Relaxed structures: I4/mcm Mo5Si3(110) on Pm-3m LuMg(100)

4 cells of Mo5Si3(110) on 10 of LuMg(100), with [1-1-1] along [010]; the film is strained by +3.6% and −0.3% in the plane and −0.9% along its normal. The learned potential PET-MAD placed the film on the substrate, for up to three pairs of terminations. DFT then relaxed up to 6 Å on each side of the interface, with the rest of the substrate held and the rest of the film rigid, and the same atoms of each slab alone.

The interface (40 Lu, 40 Mg, 80 Mo and 48 Si atoms), relaxed in r2SCAN+rVV10:
208
Lattice="7.4193 0 0 0 18.5483 0 0 0 40.96" pbc="T T F"
Mg 1.855 1.851 6.748
Mg 5.565 1.851 6.748
Mg 1.855 5.561 6.748
Mg 5.565 5.561 6.748
Mg 1.855 9.27 6.748
Mg 5.565 9.27 6.748
Mg 1.855 12.98 6.748
Mg 5.565 12.98 6.748
Mg 1.855 16.69 6.748
Mg 5.565 16.69 6.748
Lu 0.001 -0.001 8.648
Lu 3.711 -0.001 8.648
Lu 0.001 3.709 8.648
Lu 3.711 3.709 8.648
Lu 0.001 7.418 8.648
Lu 3.711 7.418 8.648
Lu 0.001 11.128 8.648
Lu 3.711 11.128 8.648
Lu 0.001 14.838 8.648
Lu 3.711 14.838 8.648
Mg 1.857 1.853 10.497
Mg 5.566 1.853 10.497
Mg 1.857 5.562 10.497
Mg 5.566 5.562 10.497
Mg 1.857 9.272 10.497
Mg 5.566 9.272 10.497
Mg 1.857 12.982 10.497
Mg 5.566 12.982 10.497
Mg 1.857 16.691 10.497
Mg 5.566 16.691 10.497
Lu 0 0 12.312
Lu 3.71 0 12.312
Lu 0 3.71 12.312
Lu 3.71 3.71 12.312
Lu 0 7.419 12.312
Lu 3.71 7.419 12.312
Lu 0 11.129 12.312
Lu 3.71 11.129 12.312
Lu 0 14.839 12.312
Lu 3.71 14.839 12.312
Mg 1.855 1.855 14.167
Mg 5.564 1.855 14.167
Mg 1.855 5.564 14.167
Mg 5.564 5.564 14.167
Mg 1.855 9.274 14.167
Mg 5.564 9.274 14.167
Mg 1.855 12.984 14.167
Mg 5.564 12.984 14.167
Mg 1.855 16.694 14.167
Mg 5.564 16.694 14.167
Lu 0.04 3.756 15.819
Lu 3.661 14.793 15.828
Lu 3.784 0.06 15.907
Lu 7.348 18.48 15.909
Lu 3.753 3.72 16.046
Lu 0.085 7.49 16.09
Lu 3.625 11.069 16.122
Lu 7.379 14.831 16.067
Lu 3.674 7.332 16.179
Lu 0.022 11.241 16.197
Mg 1.81 1.794 17.561
Mg 1.902 16.771 17.603
Mg 5.934 1.971 17.714
Mg 5.197 16.575 17.718
Mg 5.858 5.538 17.813
Mg 5.243 13.053 17.89
Mg 5.574 9.269 18.012
Mg 1.648 5.3 18.088
Mg 1.826 9.267 18.107
Mg 2.067 13.269 18.14
Lu 3.987 0.696 19.599
Lu 4.107 3.882 19.622
Lu 7.102 17.88 19.602
Lu 7.062 14.707 19.667
Lu 3.827 7.345 19.783
Lu 7.272 11.226 19.803
Lu 7.363 7.231 20.024
Lu 3.711 11.252 20.024
Lu 0.65 2.39 20.265
Lu 3.131 16.136 20.287
Si 5.57 9.257 20.962
Si 7.21 4.764 21.144
Si 3.978 13.727 21.119
Si 1.853 18.521 21.139
Si 4.669 2.298 22.008
Mo 2.325 4.291 22.038
Mo 1.439 14.165 22.026
Si 6.414 16.293 21.998
Mo 4.904 5.192 22.109
Mo 6.273 13.295 22.107
Mo 6.82 0.465 22.167
Si 2.622 6.924 22.167
Mo 0.6 8.921 22.164
Mo 3.141 9.57 22.178
Si 1.125 11.553 22.166
Mo 4.308 18.108 22.175
Mo 2.318 1.562 23.016
Mo 5.054 7.735 22.995
Mo 6.107 10.768 22.996
Mo 1.382 16.928 22.99
Mo 6.894 3.159 23.07
Mo 0.409 6.182 23.108
Mo 3.328 12.323 23.104
Mo 4.252 15.333 23.071
Mo 6.976 15.048 24.339
Si 0.319 0.813 24.416
Mo 5.04 1.142 24.409
Mo 4.169 3.454 24.361
Si 1.547 3.82 24.38
Si 5.819 5.435 24.415
Mo 3.207 5.788 24.441
Mo 2.357 8.099 24.445
Si 7.094 8.457 24.428
Si 4.062 10.051 24.433
Mo 1.379 10.403 24.448
Mo 0.527 12.715 24.438
Si 5.332 13.065 24.415
Si 2.176 14.692 24.377
Mo 6.09 17.363 24.404
Si 3.39 17.671 24.409
Mo 2.352 1.48 25.722
Mo 6.921 3.127 25.727
Mo 0.481 6.114 25.739
Mo 5.071 7.754 25.717
Mo 6.083 10.751 25.72
Mo 3.248 12.39 25.738
Mo 4.225 15.373 25.726
Mo 1.369 17.022 25.721
Si 4.627 2.325 26.649
Si 6.52 16.172 26.64
Si 2.788 6.93 26.682
Si 0.942 11.573 26.683
Mo 6.875 0.433 26.772
Mo 2.417 4.157 26.772
Mo 5.021 5.07 26.772
Mo 0.562 8.794 26.772
Mo 3.166 9.707 26.772
Mo 6.126 13.431 26.772
Mo 1.311 14.345 26.772
Mo 4.272 18.068 26.772
Si 0.934 2.296 27.77
Si 0.007 4.615 27.765
Si 6.498 6.933 27.77
Si 5.571 9.252 27.765
Si 4.643 11.57 27.77
Si 3.716 13.889 27.765
Si 2.789 16.207 27.77
Si 1.862 18.526 27.765
Mo 3.344 1.835 28.763
Mo 5.943 2.753 28.765
Mo 1.489 6.473 28.763
Mo 4.088 7.39 28.765
Mo 7.053 11.11 28.763
Mo 2.233 12.027 28.765
Mo 5.199 15.747 28.763
Mo 0.378 16.665 28.765
Si 3.717 4.614 28.882
Si 1.863 9.251 28.882
Si 0.008 13.888 28.882
Si 5.572 18.525 28.882
Mo 0.44 0.792 29.799
Mo 1.429 3.798 29.793
Mo 6.005 5.43 29.799
Mo 6.994 8.435 29.793
Mo 4.15 10.067 29.799
Mo 5.139 13.072 29.793
Mo 2.295 14.704 29.799
Mo 3.284 17.709 29.793
Mo 5.127 1.131 31.132
Si 2.457 1.517 31.118
Si 6.835 3.075 31.117
Mo 4.161 3.457 31.127
Mo 3.272 5.768 31.132
Si 0.602 6.154 31.118
Si 4.98 7.712 31.117
Mo 2.306 8.094 31.127
Mo 1.417 10.405 31.132
Si 6.167 10.791 31.118
Si 3.125 12.349 31.117
Mo 0.452 12.731 31.127
Mo 6.982 15.042 31.132
Si 4.312 15.428 31.118
Si 1.27 16.986 31.117
Mo 6.016 17.368 31.127
Mo 0.453 0.668 32.497
Mo 1.422 3.918 32.496
Mo 6.018 5.305 32.497
Mo 6.986 8.555 32.496
Mo 4.163 9.942 32.497
Mo 5.132 13.192 32.496
Mo 2.308 14.579 32.497
Mo 3.277 17.829 32.496
Mo 3.345 1.852 33.4
Mo 5.943 2.733 33.4
Mo 1.491 6.489 33.4
Mo 4.088 7.37 33.4
Mo 7.055 11.126 33.4
Mo 2.233 12.007 33.4
Mo 5.2 15.763 33.4
Mo 0.378 16.644 33.4
Si 3.723 4.606 33.466
Si 1.868 9.243 33.466
Si 0.014 13.88 33.466
Si 5.578 18.517 33.466
Si 0.935 2.293 34.311
Si 6.499 6.93 34.311
Si 4.644 11.567 34.311
Si 2.79 16.204 34.311

The strained slab of I4/mcm Mo5Si3(110) alone (80 Mo and 48 Si atoms), relaxed in r2SCAN+rVV10:
128
Lattice="7.4193 0 0 0 18.5483 0 0 0 26.88" pbc="T T F"
Si 7.418 4.632 6.892
Si 5.563 9.27 6.892
Si 3.708 13.906 6.892
Si 1.854 18.544 6.892
Si 4.636 2.313 7.68
Si 2.782 6.95 7.68
Si 0.927 11.587 7.68
Si 6.491 16.224 7.68
Mo 6.868 0.409 7.847
Mo 2.404 4.217 7.847
Mo 5.013 5.046 7.847
Mo 0.549 8.854 7.847
Mo 3.158 9.684 7.847
Mo 6.114 13.491 7.847
Mo 1.303 14.321 7.847
Mo 4.259 18.128 7.847
Mo 2.298 1.592 8.744
Mo 6.974 3.035 8.744
Mo 0.444 6.229 8.744
Mo 5.119 7.672 8.744
Mo 6.008 10.866 8.744
Mo 3.265 12.309 8.744
Mo 4.153 15.503 8.744
Mo 1.41 16.946 8.744
Si 0.307 0.779 10.1
Mo 5.063 1.163 10.063
Mo 4.21 3.463 10.062
Si 1.545 3.848 10.101
Si 5.872 5.416 10.1
Mo 3.208 5.8 10.063
Mo 2.355 8.1 10.062
Si 7.11 8.485 10.101
Si 4.017 10.053 10.1
Mo 1.353 10.437 10.063
Mo 0.5 12.737 10.062
Si 5.255 13.122 10.101
Si 2.162 14.69 10.1
Mo 6.918 15.074 10.063
Mo 6.065 17.374 10.062
Si 3.4 17.759 10.101
Mo 2.347 1.5 11.394
Mo 6.924 3.126 11.395
Mo 0.493 6.137 11.394
Mo 5.069 7.763 11.395
Mo 6.057 10.774 11.394
Mo 3.215 12.4 11.395
Mo 4.202 15.412 11.394
Mo 1.36 17.037 11.395
Si 4.636 2.313 12.333
Si 2.781 6.95 12.333
Si 0.926 11.587 12.333
Si 6.49 16.224 12.333
Mo 6.866 0.451 12.442
Mo 2.408 4.175 12.442
Mo 5.011 5.088 12.442
Mo 0.553 8.812 12.442
Mo 3.157 9.725 12.442
Mo 6.117 13.449 12.442
Mo 1.302 14.362 12.442
Mo 4.262 18.086 12.442
Si 0.925 2.314 13.44
Si 7.417 4.633 13.435
Si 6.489 6.951 13.44
Si 5.562 9.27 13.435
Si 4.634 11.588 13.44
Si 3.707 13.907 13.435
Si 2.779 16.225 13.44
Si 1.852 18.544 13.435
Mo 3.335 1.853 14.433
Mo 5.934 2.771 14.435
Mo 1.48 6.49 14.433
Mo 4.079 7.408 14.435
Mo 7.044 11.127 14.433
Mo 2.224 12.045 14.435
Mo 5.189 15.764 14.433
Mo 0.369 16.682 14.435
Si 3.708 4.632 14.552
Si 1.853 9.269 14.552
Si 7.418 13.906 14.552
Si 5.563 18.543 14.552
Mo 0.431 0.81 15.469
Mo 1.42 3.816 15.463
Mo 5.995 5.447 15.469
Mo 6.984 8.453 15.463
Mo 4.141 10.084 15.469
Mo 5.13 13.09 15.463
Mo 2.286 14.722 15.469
Mo 3.275 17.727 15.463
Mo 5.118 1.149 16.802
Si 2.448 1.535 16.788
Si 6.826 3.093 16.787
Mo 4.152 3.475 16.797
Mo 3.263 5.786 16.802
Si 0.593 6.172 16.788
Si 4.971 7.73 16.787
Mo 2.297 8.112 16.797
Mo 1.408 10.423 16.802
Si 6.157 10.809 16.788
Si 3.116 12.367 16.787
Mo 0.442 12.749 16.797
Mo 6.972 15.06 16.802
Si 4.303 15.446 16.788
Si 1.261 17.004 16.787
Mo 6.007 17.386 16.797
Mo 0.444 0.686 18.167
Mo 1.413 3.936 18.166
Mo 6.009 5.323 18.167
Mo 6.977 8.573 18.166
Mo 4.154 9.96 18.167
Mo 5.122 13.21 18.166
Mo 2.299 14.597 18.167
Mo 3.268 17.847 18.166
Mo 3.336 1.869 19.07
Mo 5.933 2.751 19.07
Si 3.714 4.624 19.136
Mo 1.481 6.506 19.07
Mo 4.078 7.388 19.07
Si 1.859 9.261 19.136
Mo 7.046 11.143 19.07
Mo 2.224 12.025 19.07
Si 0.004 13.898 19.136
Mo 5.191 15.781 19.07
Mo 0.369 16.662 19.07
Si 5.569 18.535 19.136
Si 0.926 2.311 19.981
Si 6.49 6.948 19.981
Si 4.635 11.585 19.981
Si 2.78 16.222 19.981

The interface (40 Lu, 40 Mg, 80 Mo and 48 Si atoms), relaxed in r2SCAN+rVV10:
208
Lattice="7.4193 0 0 0 18.5483 0 0 0 40.96" pbc="T T F"
Mg 1.855 1.851 6.789
Mg 5.565 1.851 6.789
Mg 1.855 5.561 6.789
Mg 5.565 5.561 6.789
Mg 1.855 9.27 6.789
Mg 5.565 9.27 6.789
Mg 1.855 12.98 6.789
Mg 5.565 12.98 6.789
Mg 1.855 16.69 6.789
Mg 5.565 16.69 6.789
Lu 0.001 -0.001 8.689
Lu 3.711 -0.001 8.689
Lu 0.001 3.709 8.689
Lu 3.711 3.709 8.689
Lu 0.001 7.418 8.689
Lu 3.711 7.418 8.689
Lu 0.001 11.128 8.689
Lu 3.711 11.128 8.689
Lu 0.001 14.838 8.689
Lu 3.711 14.838 8.689
Mg 1.857 1.853 10.538
Mg 5.566 1.853 10.538
Mg 1.857 5.562 10.538
Mg 5.566 5.562 10.538
Mg 1.857 9.272 10.538
Mg 5.566 9.272 10.538
Mg 1.857 12.982 10.538
Mg 5.566 12.982 10.538
Mg 1.857 16.691 10.538
Mg 5.566 16.691 10.538
Lu 0 0 12.353
Lu 3.71 0 12.353
Lu 0 3.71 12.353
Lu 3.71 3.71 12.353
Lu 0 7.419 12.353
Lu 3.71 7.419 12.353
Lu 0 11.129 12.353
Lu 3.71 11.129 12.353
Lu 0 14.839 12.353
Lu 3.71 14.839 12.353
Mg 1.855 1.855 14.208
Mg 5.564 1.855 14.208
Mg 1.855 5.564 14.208
Mg 5.564 5.564 14.208
Mg 1.855 9.274 14.208
Mg 5.564 9.274 14.208
Mg 1.855 12.984 14.208
Mg 5.564 12.984 14.208
Mg 1.855 16.694 14.208
Mg 5.564 16.694 14.208
Lu 0.017 7.419 15.942
Lu 3.682 18.504 15.912
Lu 7.412 0.011 15.973
Lu 0.023 3.631 15.996
Lu 3.692 3.772 16.015
Lu 3.699 7.448 16.059
Lu 3.697 11.092 16.144
Lu 3.705 14.775 16.052
Lu 7.403 14.822 16.121
Lu 0.004 11.212 16.215
Mg 5.375 1.788 17.663
Mg 5.648 5.578 17.726
Mg 1.887 16.686 17.701
Mg 2.035 1.795 17.798
Mg 1.685 5.562 17.776
Mg 5.511 16.786 17.832
Mg 1.737 9.144 17.971
Mg 5.865 9.075 18.026
Mg 5.429 13.078 18.021
Mg 1.884 13.13 18.375
Lu 6.991 3.461 19.55
Lu 0.203 18.469 19.46
Lu 3.843 7.27 19.579
Lu 3.918 10.877 19.56
Lu 3.55 15.593 19.999
Lu 2.928 3.858 20.126
Lu 6.952 14.809 20.073
Lu 0.302 7.179 20.22
Lu 0.008 10.961 20.204
Lu 4.318 0.543 20.328
Si 6.984 1.616 21.775
Si 5.365 6.221 21.793
Mo 5.306 9.039 21.782
Mo 2.936 8.391 21.931
Mo 1.456 13.033 21.865
Mo 3.941 13.626 21.927
Si 1.427 15.785 21.879
Mo 6.629 17.436 21.947
Mo 1.792 18.421 21.926
Mo 5.046 3.518 21.976
Mo 0.281 4.627 21.982
Si 3.242 11.024 22.069
Mo 2.025 2.474 22.734
Mo 2.8 5.604 22.695
Mo 5.694 11.802 22.743
Mo 3.805 16.555 22.803
Mo 0.978 10.171 22.901
Mo 6.602 14.753 22.903
Mo 4.75 0.903 23.025
Mo 0.071 7.305 22.983
Si 3.93 3.357 24.148
Si 6.339 9.525 24.121
Si 0.291 12.528 24.092
Si 2.649 0.218 24.198
Mo 0.06 0.597 24.186
Mo 6.641 2.889 24.161
Mo 5.675 5.238 24.185
Mo 4.756 7.502 24.156
Si 2.162 7.834 24.225
Si 4.537 14.211 24.229
Mo 1.956 14.516 24.166
Mo 1.032 16.783 24.231
Si 5.848 17.14 24.226
Si 0.916 4.819 24.261
Mo 3.771 9.851 24.259
Mo 2.925 12.186 24.258
Mo 5.652 11.838 25.449
Mo 4.762 0.924 25.498
Mo 1.95 2.536 25.475
Mo 2.937 5.556 25.488
Mo 0.067 7.192 25.518
Mo 1.042 10.196 25.463
Mo 6.641 14.825 25.495
Mo 3.778 16.486 25.487
Si 7.073 1.745 26.436
Si 5.192 6.389 26.44
Mo 4.822 3.604 26.519
Mo 5.611 9.144 26.529
Si 3.359 11.011 26.473
Mo 1.095 12.881 26.512
Si 1.513 15.622 26.451
Mo 0.028 4.499 26.57
Mo 2.957 8.25 26.56
Mo 3.742 13.778 26.565
Mo 6.667 17.525 26.571
Mo 1.885 18.417 26.555
Si 3.353 1.739 27.542
Si 2.426 4.058 27.537
Si 1.498 6.376 27.542
Si 0.571 8.695 27.537
Si 7.062 11.014 27.542
Si 6.135 13.332 27.537
Si 5.208 15.65 27.542
Si 4.28 17.97 27.537
Mo 5.763 1.279 28.535
Mo 0.943 2.196 28.537
Mo 3.908 5.916 28.535
Mo 6.507 6.833 28.537
Mo 2.053 10.553 28.535
Mo 4.652 11.471 28.537
Mo 0.198 15.19 28.535
Mo 2.797 16.108 28.537
Si 6.136 4.057 28.654
Si 4.282 8.694 28.654
Si 2.427 13.331 28.654
Si 0.572 17.968 28.654
Mo 2.858 0.232 29.559
Mo 3.849 3.244 29.556
Mo 1.004 4.869 29.559
Mo 1.994 7.881 29.556
Mo 6.568 9.506 29.559
Mo 0.139 12.518 29.556
Mo 4.713 14.143 29.559
Mo 5.703 17.155 29.556
Mo 0.106 0.577 30.893
Si 4.881 0.946 30.909
Si 1.83 2.527 30.91
Mo 6.6 2.899 30.893
Mo 5.671 5.214 30.893
Si 3.026 5.583 30.909
Si 7.394 7.164 30.91
Mo 4.745 7.536 30.893
Mo 3.816 9.851 30.893
Si 1.171 10.22 30.909
Si 5.539 11.801 30.91
Mo 2.89 12.173 30.893
Mo 1.961 14.488 30.893
Si 6.736 14.857 30.909
Si 3.684 16.438 30.91
Mo 1.035 16.81 30.893
Mo 2.817 0.222 32.273
Mo 3.893 3.253 32.275
Mo 0.962 4.859 32.273
Mo 2.039 7.89 32.275
Mo 6.526 9.496 32.273
Mo 0.184 12.527 32.275
Mo 4.672 14.133 32.273
Mo 5.748 17.164 32.275
Mo 5.781 1.293 33.246
Mo 0.935 2.178 33.248
Si 6.139 4.055 33.246
Mo 3.926 5.93 33.246
Mo 6.5 6.815 33.248
Si 4.284 8.692 33.246
Mo 2.071 10.567 33.246
Mo 4.645 11.452 33.248
Si 2.429 13.329 33.246
Mo 0.216 15.204 33.246
Mo 2.79 16.089 33.248
Si 0.574 17.966 33.246
Si 2.424 4.058 34.227
Si 0.57 8.695 34.227
Si 6.134 13.332 34.227
Si 4.279 17.969 34.227
Si 3.359 1.74 34.259
Si 1.504 6.377 34.259
Si 7.068 11.014 34.259
Si 5.214 15.651 34.259

The strained slab of I4/mcm Mo5Si3(110) alone (80 Mo and 48 Si atoms), relaxed in r2SCAN+rVV10:
128
Lattice="7.4193 0 0 0 18.5483 0 0 0 25.6" pbc="T T F"
Si 7.044 1.71 6.537
Si 5.189 6.347 6.537
Si 3.334 10.984 6.537
Si 1.479 15.621 6.537
Mo 4.997 3.602 6.742
Mo 7.231 4.454 6.742
Mo 3.143 8.239 6.742
Mo 5.377 9.091 6.742
Mo 1.288 12.877 6.742
Mo 3.522 13.728 6.742
Mo 6.852 17.514 6.742
Mo 1.667 18.365 6.742
Mo 4.81 0.852 7.681
Mo 1.858 2.567 7.681
Mo 2.955 5.489 7.681
Mo 0.003 7.205 7.681
Mo 1.1 10.127 7.681
Mo 5.568 11.842 7.681
Mo 6.665 14.764 7.681
Mo 3.713 16.479 7.681
Si 2.707 0.218 8.928
Si 3.96 3.203 8.928
Si 0.852 4.855 8.928
Si 2.105 7.84 8.928
Si 6.417 9.492 8.928
Si 0.25 12.477 8.928
Si 4.562 14.129 8.928
Si 5.814 17.115 8.928
Mo 0.071 0.559 8.972
Mo 6.595 2.861 8.972
Mo 5.636 5.196 8.972
Mo 4.74 7.498 8.972
Mo 3.781 9.833 8.972
Mo 2.886 12.135 8.972
Mo 1.926 14.47 8.972
Mo 1.031 16.772 8.972
Mo 4.75 0.885 10.252
Mo 1.915 2.535 10.252
Mo 2.896 5.522 10.252
Mo 0.061 7.173 10.252
Mo 1.041 10.159 10.252
Mo 5.625 11.809 10.252
Mo 6.605 14.796 10.252
Mo 3.77 16.447 10.252
Si 7.042 1.71 11.222
Si 5.188 6.347 11.222
Si 3.333 10.984 11.222
Si 1.478 15.621 11.222
Mo 4.79 3.57 11.301
Mo 0.021 4.486 11.3
Mo 2.935 8.207 11.301
Mo 5.585 9.123 11.3
Mo 1.08 12.844 11.301
Mo 3.73 13.76 11.3
Mo 6.644 17.481 11.301
Mo 1.876 18.397 11.3
Si 3.332 1.71 12.314
Si 2.405 4.029 12.309
Si 1.477 6.347 12.314
Si 0.55 8.666 12.309
Si 7.041 10.984 12.314
Si 6.114 13.303 12.309
Si 5.187 15.621 12.314
Si 4.26 17.94 12.309
Mo 5.742 1.249 13.307
Mo 0.922 2.167 13.31
Mo 3.887 5.886 13.307
Mo 6.486 6.804 13.31
Mo 2.032 10.524 13.307
Mo 4.631 11.441 13.31
Mo 0.177 15.161 13.307
Mo 2.776 16.078 13.31
Si 6.115 4.028 13.427
Si 4.261 8.665 13.427
Si 2.406 13.302 13.427
Si 0.551 17.939 13.427
Mo 2.837 0.203 14.332
Mo 3.828 3.215 14.329
Mo 0.983 4.84 14.332
Mo 1.973 7.852 14.329
Mo 6.547 9.477 14.332
Mo 0.118 12.489 14.329
Mo 4.692 14.114 14.332
Mo 5.682 17.126 14.329
Mo 0.085 0.548 15.666
Si 4.86 0.917 15.682
Si 1.809 2.498 15.683
Mo 6.579 2.87 15.666
Mo 5.649 5.185 15.666
Si 3.005 5.554 15.682
Si 7.373 7.135 15.683
Mo 4.724 7.507 15.666
Mo 3.795 9.822 15.666
Si 1.151 10.191 15.682
Si 5.518 11.772 15.683
Mo 2.869 12.144 15.666
Mo 1.94 14.459 15.666
Si 6.715 14.828 15.682
Si 3.663 16.409 15.683
Mo 1.014 16.781 15.666
Mo 2.796 0.193 17.046
Mo 3.872 3.224 17.048
Mo 0.941 4.83 17.046
Mo 2.018 7.861 17.048
Mo 6.505 9.467 17.046
Mo 0.163 12.498 17.048
Mo 4.651 14.104 17.046
Mo 5.727 17.135 17.048
Mo 5.76 1.263 18.018
Mo 0.914 2.149 18.021
Si 6.118 4.026 18.019
Mo 3.905 5.9 18.018
Mo 6.479 6.786 18.021
Si 4.263 8.663 18.019
Mo 2.05 10.537 18.018
Mo 4.624 11.423 18.021
Si 2.408 13.3 18.019
Mo 0.195 15.175 18.018
Mo 2.769 16.06 18.021
Si 0.553 17.937 18.019
Si 3.338 1.71 19.032
Si 2.403 4.029 19
Si 1.483 6.347 19.032
Si 0.549 8.666 19
Si 7.047 10.985 19.032
Si 6.113 13.303 19
Si 5.193 15.622 19.032
Si 4.258 17.94 19

The interface (40 Lu, 40 Mg, 80 Mo and 48 Si atoms), relaxed in r2SCAN+rVV10:
208
Lattice="7.4193 0 0 0 18.5483 0 0 0 40.32" pbc="T T F"
Mg 1.855 1.851 6.602
Mg 5.565 1.851 6.602
Mg 1.855 5.561 6.602
Mg 5.565 5.561 6.602
Mg 1.855 9.27 6.602
Mg 5.565 9.27 6.602
Mg 1.855 12.98 6.602
Mg 5.565 12.98 6.602
Mg 1.855 16.69 6.602
Mg 5.565 16.69 6.602
Lu 0.001 -0.001 8.502
Lu 3.711 -0.001 8.502
Lu 0.001 3.709 8.502
Lu 3.711 3.709 8.502
Lu 0.001 7.418 8.502
Lu 3.711 7.418 8.502
Lu 0.001 11.128 8.502
Lu 3.711 11.128 8.502
Lu 0.001 14.838 8.502
Lu 3.711 14.838 8.502
Mg 1.857 1.853 10.351
Mg 5.566 1.853 10.351
Mg 1.857 5.562 10.351
Mg 5.566 5.562 10.351
Mg 1.857 9.272 10.351
Mg 5.566 9.272 10.351
Mg 1.857 12.982 10.351
Mg 5.566 12.982 10.351
Mg 1.857 16.691 10.351
Mg 5.566 16.691 10.351
Lu 0 0 12.166
Lu 3.71 0 12.166
Lu 0 3.71 12.166
Lu 3.71 3.71 12.166
Lu 0 7.419 12.166
Lu 3.71 7.419 12.166
Lu 0 11.129 12.166
Lu 3.71 11.129 12.166
Lu 0 14.839 12.166
Lu 3.71 14.839 12.166
Mg 1.855 1.855 14.021
Mg 5.564 1.855 14.021
Mg 1.855 5.564 14.021
Mg 5.564 5.564 14.021
Mg 1.855 9.274 14.021
Mg 5.564 9.274 14.021
Mg 1.855 12.984 14.021
Mg 5.564 12.984 14.021
Mg 1.855 16.694 14.021
Mg 5.564 16.694 14.021
Lu 0.1 3.772 15.686
Lu 3.645 3.663 15.824
Lu 3.705 7.307 15.826
Lu 0.008 7.415 15.774
Lu 3.667 11.217 15.772
Lu 7.383 11.152 15.804
Lu 3.743 14.875 15.852
Lu 3.701 0.032 15.958
Lu 7.415 14.887 15.97
Lu 0.005 18.473 16.145
Mg 5.411 9.372 17.388
Mg 5.511 5.429 17.502
Mg 1.965 9.199 17.467
Mg 1.871 12.964 17.547
Mg 5.86 2.248 17.57
Mg 1.703 5.494 17.739
Mg 5.508 12.965 17.825
Mg 1.803 2.15 17.901
Mg 5.4 16.503 18.031
Mg 2.089 16.616 17.971
Lu 6.795 7.531 19.177
Lu 4.283 0.64 19.305
Lu 0.449 10.921 19.343
Lu 4.09 10.721 19.837
Lu 7.392 14.746 19.82
Lu 3.89 4.071 19.876
Lu 3.085 7.478 19.85
Lu 0.645 0.052 20.015
Lu 7.02 4.024 19.971
Lu 3.142 14.181 19.958
Si 2.438 2.022 21.2
Si 4.612 16.132 21.217
Si 0.761 6.683 21.346
Si 7.225 9.081 21.361
Si 6.262 11.394 21.447
Si 5.352 13.67 21.397
Si 1.741 4.428 21.475
Si 3.254 18.243 21.47
Mo 4.98 1.671 22.268
Si 5.344 4.385 22.35
Mo 5.662 7.126 22.273
Si 3.486 9.074 22.298
Si 1.585 13.675 22.318
Mo 1.852 16.346 22.311
Mo 0.109 2.451 22.44
Mo 1.324 10.969 22.358
Mo 3.176 6.29 22.482
Mo 3.805 11.861 22.467
Mo 6.793 15.622 22.499
Si 7.046 18.332 22.505
Mo 1.978 0.592 23.423
Mo 3.082 3.508 23.393
Mo 0.165 5.21 23.37
Mo 1.22 8.233 23.407
Mo 5.745 9.835 23.405
Mo 6.775 12.889 23.419
Mo 3.852 14.572 23.363
Mo 4.82 17.518 23.422
Si 4.101 1.305 24.696
Si 0.978 2.907 24.747
Mo 5.777 3.271 24.703
Mo 4.852 5.547 24.719
Si 2.219 5.925 24.749
Si 6.532 7.497 24.679
Mo 3.912 7.91 24.711
Mo 3.039 10.197 24.71
Si 0.401 10.571 24.706
Mo 2.054 12.548 24.721
Mo 1.13 14.811 24.71
Si 2.769 16.778 24.702
Mo 6.71 0.931 24.759
Si 4.693 12.19 24.755
Si 5.9 15.212 24.766
Mo 0.18 17.167 24.754
Mo 2.044 0.608 26.048
Mo 1.158 8.224 26.045
Mo 4.839 17.508 26.039
Mo 3.029 3.578 26.057
Mo 0.185 5.236 26.059
Mo 5.768 9.864 26.057
Mo 6.726 12.856 26.072
Mo 3.879 14.514 26.062
Si 5.311 4.413 26.974
Si 3.456 9.05 26.974
Si 1.601 13.687 26.974
Si 7.166 18.324 26.974
Mo 4.938 1.637 27.091
Mo 0.123 2.55 27.092
Mo 3.083 6.274 27.091
Mo 5.687 7.187 27.092
Mo 1.228 10.911 27.091
Mo 3.832 11.825 27.092
Mo 6.793 15.548 27.091
Mo 1.977 16.462 27.092
Si 2.528 2.095 28.084
Si 1.6 4.413 28.089
Si 0.673 6.732 28.084
Si 7.165 9.05 28.089
Si 6.238 11.369 28.084
Si 5.31 13.687 28.089
Si 4.383 16.006 28.084
Si 3.455 18.324 28.089
Mo 1.054 0.235 29.089
Mo 4.005 3.952 29.088
Mo 6.619 4.872 29.089
Mo 2.151 8.589 29.088
Mo 4.764 9.509 29.089
Mo 0.296 13.226 29.088
Mo 2.909 14.146 29.089
Mo 5.86 17.863 29.088
Si 6.238 2.097 29.165
Si 4.383 6.734 29.165
Si 2.529 11.371 29.165
Si 0.674 16.009 29.165
Mo 3.959 1.277 30.125
Mo 1.101 2.911 30.129
Mo 2.104 5.914 30.125
Mo 6.665 7.548 30.129
Mo 0.249 10.551 30.125
Mo 4.81 12.185 30.129
Mo 5.814 15.188 30.125
Mo 2.956 16.822 30.129
Mo 6.691 0.945 31.43
Mo 5.786 3.245 31.432
Mo 4.836 5.582 31.43
Mo 3.931 7.882 31.432
Mo 2.981 10.219 31.43
Mo 2.076 12.519 31.432
Mo 1.127 14.856 31.43
Mo 0.222 17.156 31.432
Si 1.923 0.601 31.451
Si 3.138 3.588 31.452
Si 0.068 5.238 31.451
Si 1.283 8.225 31.452
Si 5.633 9.875 31.451
Si 6.847 12.862 31.452
Si 3.778 14.512 31.451
Si 4.993 17.499 31.452
Mo 4.041 1.265 32.741
Mo 1.024 2.918 32.74
Mo 2.186 5.902 32.741
Mo 6.588 7.556 32.74
Mo 0.331 10.539 32.741
Mo 4.733 12.193 32.74
Mo 5.896 15.176 32.741
Mo 2.879 16.83 32.74
Mo 0.865 0.208 33.625
Mo 4.196 3.97 33.629
Mo 6.43 4.845 33.625
Mo 2.342 8.608 33.629
Mo 4.575 9.482 33.625
Mo 0.487 13.245 33.629
Mo 2.72 14.119 33.625
Mo 6.051 17.882 33.629
Si 6.243 2.088 33.83
Si 4.389 6.726 33.83
Si 2.534 11.363 33.83
Si 0.679 16 33.83
